Relaxed structures from a DFT study of atomic F adsorbed on amorphous SiO2 with 4.1 Si-CH3 per nm²

They can include metastable forms and reference structures, such as a clean host or a free molecule. Learned potentials proposed many of the starting structures, and made any amorphous part.

A slab (C6FH24O54Si29, net moment 1 μB), relaxed in r2SCAN+rVV10 with the first 34 atoms held:
114
Lattice="12.0481 0 0 -0.1842 12.0409 0 0 0 28" pbc="T T F"
H 6.495 8.504 5
H 1.397 2.37 5.221
H 5.891 4.253 5.189
H 11.44 11.547 5.236
O 0.269 11.591 5.618
O 0.771 2.226 5.933
O 8.161 3.645 6.092
H 10.633 4.226 6.212
Si 6.606 3.958 6.436
Si 6.571 8.685 6.449
Si 0.771 0.764 6.654
O 7.192 10.182 6.744
H 2.94 4.14 6.884
Si 9.444 3.98 7.027
O 5.941 2.668 7.147
O 7.549 7.546 7.092
O 5.076 8.57 7.086
O 2.237 0.405 7.21
O 6.488 5.182 7.481
O 9.145 0.083 7.704
O 11.695 0.874 7.784
O 9.067 5.368 7.81
O 3.884 10.753 7.875
O 9.703 2.679 7.951
Si 7.654 6.183 7.968
Si 7.948 10.878 8
Si 3.326 0.06 8.346
Si 10.2 1.178 8.301
Si 4.285 9.267 8.312
O 8.806 9.659 8.647
O 2.967 8.441 8.835
O 6.863 11.426 9.101
O 5.329 9.28 9.562
O 2.308 11.819 9.685
Si 2.994 4.306 8.334
O 2.985 5.899 8.48
O 4.468 1.165 8.658
Si 5.354 2.519 8.665
O 4.364 3.745 8.985
O 1.774 3.627 9.164
O 7.333 6.453 9.528
Si 2.847 7.032 9.594
O 6.509 2.621 9.814
O 10.334 1.09 9.901
Si 9.222 9.484 10.205
O 1.417 6.824 10.335
O 10.7 10.05 10.446
O 11.708 3.279 10.583
O 4.146 7.027 10.581
Si 1.281 3.341 10.683
O 9.043 7.974 10.716
Si 7.103 11.454 10.711
O 9.011 3.144 10.818
Si 10.437 2.345 10.922
Si 4.982 8.396 10.916
Si 7.566 2.406 11.025
Si 7.706 7.084 10.966
Si 2.029 0.32 11.133
O 7.926 0.839 11.064
O 8.205 10.358 11.094
O 1.973 1.955 11.205
O 0.34 11.856 11.358
O 6.424 7.956 11.512
O 1.66 4.601 11.668
O 5.885 11.22 11.745
Si 1.167 6.16 11.802
O 3.972 9.248 11.848
Si 11.465 10.607 11.752
O 8.067 5.987 12.072
O 0.331 9.357 12.203
O 2.799 11.662 12.244
O 10.731 1.775 12.397
O 11.718 6.203 12.436
O 7.046 2.718 12.536
O 1.953 7.2 12.795
Si 3.382 10.304 12.933
O 10.419 11.199 12.871
H 10.394 4.308 13.157
H 8.916 3.438 13.283
Si 1.164 8.545 13.333
Si 10.277 0.65 13.447
Si 5.996 11.181 13.407
H 3.556 3.774 13.452
Si 8.571 5.831 13.628
C 9.479 4.229 13.745
H 7.098 9.062 13.71
H 8.315 10.325 13.714
O 8.748 0.96 13.842
O 6.209 0.663 13.93
Si 7.336 1.811 13.898
O 2.27 9.577 13.864
O 4.565 10.656 13.945
H 3.914 2.013 13.972
Si 11.327 6.635 14.003
O 9.734 6.942 14.004
C 7.312 10.077 14.047
C 3.502 2.987 14.19
O 0.062 8.029 14.39
H 6.306 5.396 14.467
H 6.721 7.104 14.588
C 7.108 6.091 14.722
F 11.144 0.829 14.751
H 9.751 3.941 14.758
H -0.059 4.369 14.837
H 2.981 3.155 15.12
H 7.286 10.087 15.139
C -0.078 5.39 15.213
C 7.129 2.741 15.465
H 6.114 3.143 15.498
H 0.945 5.677 15.468
H 7.83 3.547 15.649
H 7.352 5.967 15.779
H 11.393 5.402 16.141
H 7.218 2.014 16.277

A slab (C6FH24O54Si29, net moment 1 μB), relaxed in r2SCAN+rVV10 with the first 34 atoms held:
114
Lattice="12.0481 0 0 -0.1842 12.0409 0 0 0 28" pbc="T T F"
H 6.495 8.504 5
H 1.397 2.37 5.221
H 5.891 4.253 5.189
H 11.44 11.547 5.236
O 0.269 11.591 5.618
O 0.771 2.226 5.933
O 8.161 3.645 6.092
H 10.633 4.226 6.212
Si 6.606 3.958 6.436
Si 6.571 8.685 6.449
Si 0.771 0.764 6.654
O 7.192 10.182 6.744
H 2.94 4.14 6.884
Si 9.444 3.98 7.027
O 5.941 2.668 7.147
O 7.549 7.546 7.092
O 5.076 8.57 7.086
O 2.237 0.405 7.21
O 6.488 5.182 7.481
O 9.145 0.083 7.704
O 11.695 0.874 7.784
O 9.067 5.368 7.81
O 3.884 10.753 7.875
O 9.703 2.679 7.951
Si 7.654 6.183 7.968
Si 7.948 10.878 8
Si 3.326 0.06 8.346
Si 10.2 1.178 8.301
Si 4.285 9.267 8.312
O 8.806 9.659 8.647
O 2.967 8.441 8.835
O 6.863 11.426 9.101
O 5.329 9.28 9.562
O 2.308 11.819 9.685
Si 2.997 4.306 8.334
O 2.988 5.899 8.478
O 4.468 1.165 8.657
Si 5.355 2.518 8.665
O 4.367 3.745 8.985
O 1.779 3.627 9.167
O 7.334 6.45 9.529
Si 2.848 7.03 9.593
O 6.511 2.616 9.814
O 10.336 1.091 9.901
Si 9.219 9.485 10.206
O 1.419 6.815 10.335
O 10.695 10.053 10.452
O 11.71 3.28 10.582
O 4.146 7.028 10.58
Si 1.284 3.341 10.686
O 9.043 7.974 10.715
Si 7.102 11.456 10.711
O 9.012 3.147 10.813
Si 10.438 2.347 10.92
Si 4.981 8.396 10.916
Si 7.57 2.404 11.024
Si 7.707 7.085 10.966
Si 2.026 0.319 11.132
O 7.933 0.838 11.065
O 8.197 10.354 11.096
O 1.972 1.953 11.211
O 0.338 11.856 11.356
O 6.424 7.955 11.51
O 1.665 4.595 11.676
O 5.878 11.232 11.74
Si 1.174 6.155 11.805
O 3.974 9.249 11.85
Si 11.462 10.61 11.757
O 8.069 5.994 12.079
O 0.325 9.358 12.21
O 2.794 11.66 12.243
O 10.725 1.78 12.396
O 11.727 6.195 12.445
O 7.053 2.717 12.536
O 1.959 7.204 12.789
Si 3.381 10.306 12.933
O 10.42 11.207 12.877
H 10.393 4.311 13.171
H 8.904 3.459 13.281
Si 1.167 8.544 13.331
Si 5.991 11.188 13.403
Si 10.283 0.658 13.456
Si 8.576 5.847 13.634
H 7.111 9.072 13.642
H 8.312 10.348 13.749
C 9.473 4.239 13.753
O 6.214 0.667 13.933
O 8.757 0.971 13.861
Si 7.34 1.813 13.9
O 2.27 9.578 13.865
O 4.563 10.662 13.945
Si 11.336 6.632 14.01
O 9.744 6.956 14.005
C 7.301 10.072 14.031
O 0.077 8.022 14.396
H 6.305 5.45 14.477
H 6.756 7.147 14.614
F 11.172 0.861 14.742
C 7.122 6.125 14.736
H 9.734 3.942 14.766
H 11.963 4.365 14.873
H 7.237 10.034 15.121
C 11.96 5.391 15.233
C 7.117 2.752 15.461
H 6.096 3.137 15.497
H 0.938 5.666 15.486
H 7.802 3.573 15.637
H 9.811 9.217 15.639
H 7.368 5.986 15.79
H 11.382 5.426 16.159
C 10.164 10.081 16.179
H 11.219 10.308 16.196
H 7.221 2.035 16.279
H 9.469 10.727 16.694

A slab (C6FH24O54Si29, net moment 1 μB), relaxed in r2SCAN+rVV10 with the first 34 atoms held:
114
Lattice="12.0481 0 0 -0.1842 12.0409 0 0 0 28" pbc="T T F"
H 6.495 8.504 5
H 1.397 2.37 5.221
H 5.891 4.253 5.189
H 11.44 11.547 5.236
O 0.269 11.591 5.618
O 0.771 2.226 5.933
O 8.161 3.645 6.092
H 10.633 4.226 6.212
Si 6.606 3.958 6.436
Si 6.571 8.685 6.449
Si 0.771 0.764 6.654
O 7.192 10.182 6.744
H 2.94 4.14 6.884
Si 9.444 3.98 7.027
O 5.941 2.668 7.147
O 7.549 7.546 7.092
O 5.076 8.57 7.086
O 2.237 0.405 7.21
O 6.488 5.182 7.481
O 9.145 0.083 7.704
O 11.695 0.874 7.784
O 9.067 5.368 7.81
O 3.884 10.753 7.875
O 9.703 2.679 7.951
Si 7.654 6.183 7.968
Si 7.948 10.878 8
Si 3.326 0.06 8.346
Si 10.2 1.178 8.301
Si 4.285 9.267 8.312
O 8.806 9.659 8.647
O 2.967 8.441 8.835
O 6.863 11.426 9.101
O 5.329 9.28 9.562
O 2.308 11.819 9.685
Si 2.942 4.269 8.327
O 2.808 5.852 8.617
O 4.456 1.175 8.652
Si 5.327 2.536 8.653
O 1.734 3.422 8.982
O 4.339 3.77 8.966
O 7.386 6.455 9.547
Si 2.92 7.048 9.664
O 6.483 2.644 9.788
O 10.307 1.091 9.908
Si 9.238 9.531 10.201
O 11.654 3.298 10.419
Si 1.224 3.273 10.521
O 10.693 10.154 10.461
O 1.604 6.803 10.647
O 4.262 7.046 10.565
O 8.972 3.197 10.748
O 9.112 8.013 10.693
Si 7.107 11.492 10.712
Si 10.397 2.403 10.869
Si 5.056 8.43 10.941
Si 7.538 2.458 10.996
Si 7.788 7.115 10.973
Si 2.044 0.31 11.133
O 7.898 0.89 11.075
O 1.872 1.914 11.143
O 8.197 10.381 11.087
O 1.73 4.5 11.394
O 6.506 7.995 11.515
O 0.425 11.752 11.515
Si 11.303 10.721 11.848
O 5.894 11.256 11.751
O 4.042 9.273 11.879
O 8.219 6.095 12.129
Si 1.67 5.946 12.197
O 2.957 11.771 12.173
O 10.71 1.946 12.374
O 7.006 2.843 12.479
O 1.914 7.662 12.519
O 11.895 9.416 12.582
O 10.223 11.441 12.819
Si 3.435 10.395 12.895
O 0.268 5.818 13.036
F 2.948 5.626 13.114
H 8.928 3.617 13.26
H 10.524 4.274 13.389
Si 1.056 8.761 13.387
Si 6.005 11.285 13.414
Si 10.243 0.884 13.504
Si 8.821 5.996 13.659
H 7.205 9.229 13.67
C 9.528 4.306 13.833
O 2.171 9.853 13.757
H 8.352 10.553 13.776
O 6.175 0.781 13.889
O 8.707 1.228 13.9
Si 7.251 1.982 13.871
O 10.111 6.989 13.935
O 4.591 10.703 13.957
C 7.355 10.235 14.065
Si 11.634 6.556 14.332
H 6.545 5.904 14.602
O 0.44 7.941 14.625
H 0.318 0.827 14.714
C 7.465 6.443 14.835
H 7.246 7.51 14.784
H 9.6 3.959 14.862
C 11.321 0.99 14.986
H 7.289 10.192 15.155
H 5.867 3.346 15.303
C 6.895 2.982 15.367
H 11.244 1.967 15.465
H 7.546 3.833 15.534
H 11.044 0.231 15.721
H 11.697 4.468 15.651
C 11.788 5.533 15.858
H 7.744 6.219 15.867
H 6.955 2.324 16.237
H 0.726 5.706 16.292
H 11.041 5.806 16.605

A slab (C6FH24O54Si29, net moment 1 μB), relaxed in r2SCAN+rVV10 with the first 34 atoms held:
114
Lattice="12.0481 0 0 -0.1842 12.0409 0 0 0 28" pbc="T T F"
H 6.495 8.504 5
H 1.397 2.37 5.221
H 5.891 4.253 5.189
H 11.44 11.547 5.236
O 0.269 11.591 5.618
O 0.771 2.226 5.933
O 8.161 3.645 6.092
H 10.633 4.226 6.212
Si 6.606 3.958 6.436
Si 6.571 8.685 6.449
Si 0.771 0.764 6.654
O 7.192 10.182 6.744
H 2.94 4.14 6.884
Si 9.444 3.98 7.027
O 5.941 2.668 7.147
O 7.549 7.546 7.092
O 5.076 8.57 7.086
O 2.237 0.405 7.21
O 6.488 5.182 7.481
O 9.145 0.083 7.704
O 11.695 0.874 7.784
O 9.067 5.368 7.81
O 3.884 10.753 7.875
O 9.703 2.679 7.951
Si 7.654 6.183 7.968
Si 7.948 10.878 8
Si 3.326 0.06 8.346
Si 10.2 1.178 8.301
Si 4.285 9.267 8.312
O 8.806 9.659 8.647
O 2.967 8.441 8.835
O 6.863 11.426 9.101
O 5.329 9.28 9.562
O 2.308 11.819 9.685
Si 2.998 4.306 8.334
O 2.994 5.901 8.477
O 4.469 1.165 8.659
Si 5.357 2.518 8.667
O 4.365 3.743 8.985
O 1.776 3.638 9.17
O 7.322 6.46 9.522
Si 2.852 7.031 9.592
O 6.511 2.625 9.819
O 10.33 1.084 9.901
Si 9.221 9.483 10.205
O 1.421 6.817 10.334
O 10.702 10.038 10.446
O 11.704 3.271 10.572
O 4.145 7.031 10.585
Si 1.272 3.339 10.682
O 9.038 7.971 10.72
Si 7.104 11.457 10.711
O 9.015 3.144 10.817
Si 10.436 2.333 10.931
Si 4.981 8.4 10.918
Si 7.57 2.411 11.032
Si 7.697 7.084 10.96
Si 2.025 0.321 11.13
O 7.918 0.842 11.069
O 8.205 10.358 11.092
O 1.973 1.957 11.204
O 0.338 11.856 11.352
O 6.422 7.959 11.515
O 1.641 4.596 11.682
O 5.884 11.214 11.742
Si 1.169 6.16 11.801
Si 11.456 10.614 11.753
O 3.969 9.25 11.851
O 8.046 5.966 12.051
O 0.336 9.364 12.201
O 2.793 11.664 12.246
O 10.734 1.774 12.401
O 11.706 6.224 12.418
O 7.064 2.732 12.545
O 1.948 7.201 12.795
Si 3.387 10.312 12.934
O 10.417 11.199 12.869
H 10.424 4.332 13.199
Si 1.175 8.554 13.324
H 8.963 3.438 13.352
Si 6.003 11.188 13.404
Si 10.331 0.662 13.51
Si 8.545 5.834 13.607
H 2.929 3.273 13.688
H 7.115 9.069 13.704
H 8.32 10.346 13.712
C 9.503 4.265 13.779
O 6.221 0.67 13.921
O 8.769 0.973 13.856
Si 7.358 1.812 13.901
Si 11.256 6.728 13.921
O 9.677 7.007 13.936
O 2.275 9.582 13.869
O 4.569 10.668 13.946
C 7.319 10.085 14.045
H 3.812 1.719 14.247
O 0.057 8.034 14.378
C 3.186 2.571 14.468
H 6.293 5.388 14.467
H 6.69 7.102 14.56
C 7.089 6.096 14.707
H 0.383 0.723 14.752
H 9.777 4.039 14.807
C 11.375 0.843 15.008
F 11.663 5.612 14.967
H 7.291 10.092 15.137
H 11.25 1.83 15.457
H 2.809 2.72 15.468
C 7.126 2.744 15.466
H 6.106 3.135 15.494
H 7.817 3.558 15.652
H 11.124 0.09 15.757
H 7.341 5.988 15.764
H 7.218 2.023 16.282

A slab (C6FH24O54Si29, net moment 1 μB), relaxed in r2SCAN+rVV10 with the first 34 atoms held:
114
Lattice="12.0481 0 0 -0.1842 12.0409 0 0 0 28" pbc="T T F"
H 6.495 8.504 5
H 1.397 2.37 5.221
H 5.891 4.253 5.189
H 11.44 11.547 5.236
O 0.269 11.591 5.618
O 0.771 2.226 5.933
O 8.161 3.645 6.092
H 10.633 4.226 6.212
Si 6.606 3.958 6.436
Si 6.571 8.685 6.449
Si 0.771 0.764 6.654
O 7.192 10.182 6.744
H 2.94 4.14 6.884
Si 9.444 3.98 7.027
O 5.941 2.668 7.147
O 7.549 7.546 7.092
O 5.076 8.57 7.086
O 2.237 0.405 7.21
O 6.488 5.182 7.481
O 9.145 0.083 7.704
O 11.695 0.874 7.784
O 9.067 5.368 7.81
O 3.884 10.753 7.875
O 9.703 2.679 7.951
Si 7.654 6.183 7.968
Si 7.948 10.878 8
Si 3.326 0.06 8.346
Si 10.2 1.178 8.301
Si 4.285 9.267 8.312
O 8.806 9.659 8.647
O 2.967 8.441 8.835
O 6.863 11.426 9.101
O 5.329 9.28 9.562
O 2.308 11.819 9.685
Si 2.997 4.304 8.335
O 2.988 5.898 8.483
O 4.468 1.165 8.658
Si 5.357 2.517 8.665
O 4.368 3.746 8.987
O 1.779 3.624 9.167
O 7.333 6.45 9.531
Si 2.85 7.032 9.596
O 6.517 2.619 9.808
O 10.342 1.088 9.901
Si 9.231 9.486 10.201
O 1.426 6.816 10.346
O 10.709 10.048 10.438
O 11.712 3.272 10.586
O 4.151 7.034 10.578
Si 1.284 3.338 10.686
O 9.049 7.972 10.711
Si 7.11 11.451 10.712
O 9.02 3.144 10.819
Si 10.443 2.334 10.934
Si 4.98 8.404 10.918
O 7.943 0.833 11.045
Si 7.578 2.396 11.017
Si 7.7 7.103 10.959
Si 2.032 0.32 11.133
O 8.207 10.348 11.091
O 1.977 1.954 11.213
O 0.347 11.853 11.367
O 6.425 7.97 11.51
O 1.665 4.591 11.676
Si 1.194 6.153 11.817
O 3.97 9.257 11.846
Si 11.458 10.61 11.755
O 5.9 11.221 11.758
H 4.814 4.799 12.007
O 8.055 6.017 12.089
O 0.322 9.354 12.207
O 2.81 11.675 12.246
O 10.729 1.778 12.411
O 7.053 2.699 12.522
O 11.75 6.184 12.471
O 1.97 7.215 12.796
Si 3.393 10.318 12.933
O 10.408 11.198 12.86
C 4.65 4.806 13.073
H 8.857 3.489 13.289
H 10.398 4.254 13.292
Si 1.177 8.558 13.328
Si 6.01 11.182 13.422
Si 10.311 0.655 13.506
H 4.313 3.908 13.569
H 4.83 5.706 13.64
Si 8.634 5.87 13.592
H 8.304 10.248 13.658
C 9.434 4.241 13.797
O 6.216 0.664 13.949
O 8.752 0.969 13.851
Si 7.341 1.814 13.899
H 7.037 9.04 13.882
O 2.271 9.601 13.861
Si 11.358 6.651 14.023
O 9.765 6.979 13.977
O 4.573 10.658 13.95
C 7.317 10.076 14.081
O 0.095 8.038 14.407
F 7.424 6.118 14.588
H 0.35 0.708 14.783
H 9.586 3.965 14.838
H 11.93 4.387 14.916
C 11.338 0.822 15.02
H 6.956 3.892 15.198
H 7.37 10.204 15.165
C 11.935 5.414 15.272
C 7.136 2.841 15.415
H 11.197 1.798 15.489
H 0.912 5.674 15.543
H 11.078 0.054 15.751
H 6.27 2.459 15.957
H 7.999 2.767 16.078
H 11.336 5.466 16.185
